Relaxed structures: In0.5625Ga0.4375As/Al0.625Ga0.375As0.4375Sb0.5625 on InP(110)

Each layer is strained to the substrate's lattice, and an alloy is one quasirandom cell.

A superlattice of the two layers (Al20As46Ga26In18Sb18), relaxed in r2SCAN:
128
Lattice="8.3226 0 0 0 11.77 0 0 0 33.5552" pbc="T T T"
As 2.089 10.197 0.924
As 2.179 4.389 1.033
In 8.295 5.815 1.046
As 6.229 10.154 0.97
As 6.136 4.303 1.084
Ga 4.181 5.803 1.131
In 4.183 11.738 1.064
In 8.296 11.713 1.092
In 2.153 8.751 3.103
As 8.222 1.525 3.168
In 2.131 2.906 3.203
Ga 6.186 2.891 3.155
As 4.161 7.08 3.232
As 0.011 7.291 3.185
In 6.182 8.731 3.178
As 4.261 1.377 3.266
As 6.155 4.26 5.235
As 2.19 10.36 5.187
In 8.289 0 5.295
Ga 4.206 5.756 5.318
In 8.288 5.781 5.295
Ga 4.201 11.764 5.302
As 2.176 4.38 5.371
As 6.137 10.242 5.353
As 4.165 1.487 7.267
As 0.007 1.627 7.346
Ga 2.135 2.921 7.326
Ga 6.199 2.902 7.304
As 4.271 7.194 7.341
As 8.22 7.388 7.338
In 2.138 8.755 7.267
Ga 6.19 8.751 7.322
As 2.186 4.358 9.314
As 6.228 10.144 9.337
In 8.28 -0.001 9.403
As 6.144 4.245 9.398
Ga 4.204 5.756 9.375
In 8.291 5.785 9.414
As 2.083 10.258 9.395
In 4.194 11.758 9.424
As 8.221 1.534 11.524
In 2.133 2.923 11.519
Ga 6.19 2.9 11.496
As 4.169 7.057 11.486
In 2.153 8.734 11.504
In 6.194 8.721 11.547
As 4.268 1.391 11.642
As 0.016 7.253 11.58
As 2.197 10.368 13.549
As 6.158 4.265 13.557
Ga 4.21 5.769 13.602
In 8.294 11.754 13.635
As 2.18 4.368 13.71
In 8.289 5.783 13.73
As 6.148 10.245 13.707
Ga 4.21 11.765 13.684
Ga 2.11 2.86 15.637
Ga 6.221 2.876 15.584
As 4.281 7.3 15.568
In 2.118 8.798 15.634
As 4.182 1.442 15.696
As 8.311 1.546 15.732
Ga 6.215 8.854 15.736
As 8.214 7.414 15.784
Al 4.174 5.968 17.61
Sb 2.06 4.428 17.736
As 6.255 10.375 17.745
Al 4.284 0.097 17.779
Al 8.2 0.138 17.75
Sb 6.248 4.39 17.755
Ga 8.292 6.033 17.806
Sb 2.065 10.441 17.867
As 4.203 1.474 19.836
As 8.278 1.468 19.842
Al 2.075 2.784 19.815
Sb 4.185 7.47 19.773
As 8.27 7.46 19.838
Al 6.334 8.999 19.821
Al 6.243 2.898 19.953
Ga 1.974 8.865 19.965
Ga 4.264 5.889 21.848
Ga 8.219 5.967 21.804
Al 4.163 11.727 21.787
Ga 8.32 11.756 21.824
Sb 2.061 4.456 21.855
As 6.26 4.461 21.867
As 2.062 10.373 21.898
As 6.256 10.38 21.871
Al 6.251 3.109 23.913
Ga 2.074 8.987 23.933
Sb 4.195 1.467 23.979
Sb 8.282 1.468 23.99
Al 2.065 2.996 24.029
Sb 4.195 7.46 23.965
Sb 8.287 7.459 23.987
Al 6.246 9.11 24.014
Al 4.277 0.058 26.234
Al 8.206 0.075 26.237
Sb 2.051 4.437 26.218
Sb 6.261 4.433 26.213
Al 4.157 5.984 26.159
Ga 8.314 6.054 26.224
Sb 2.067 10.366 26.195
As 6.254 10.37 26.175
As 8.273 7.468 28.238
Al 6.334 8.986 28.24
As 4.198 1.463 28.252
As 8.282 1.456 28.276
Al 2.075 2.763 28.271
Sb 4.186 7.472 28.312
Al 6.243 2.889 28.397
Ga 1.975 8.863 28.367
Ga 8.222 5.938 30.165
Al 4.158 11.718 30.191
Sb 2.054 4.436 30.309
As 6.264 4.435 30.345
Ga 4.258 5.848 30.348
As 2.064 10.362 30.325
As 6.255 10.379 30.289
Ga 0.002 11.768 30.272
Sb 4.176 1.521 32.32
Sb 8.295 7.427 32.317
Sb 8.302 1.547 32.396
Ga 2.095 8.938 32.365
Al 6.224 9.006 32.368
Al 2.09 3.065 32.547
Al 6.228 3.135 32.456
Sb 4.187 7.352 32.508
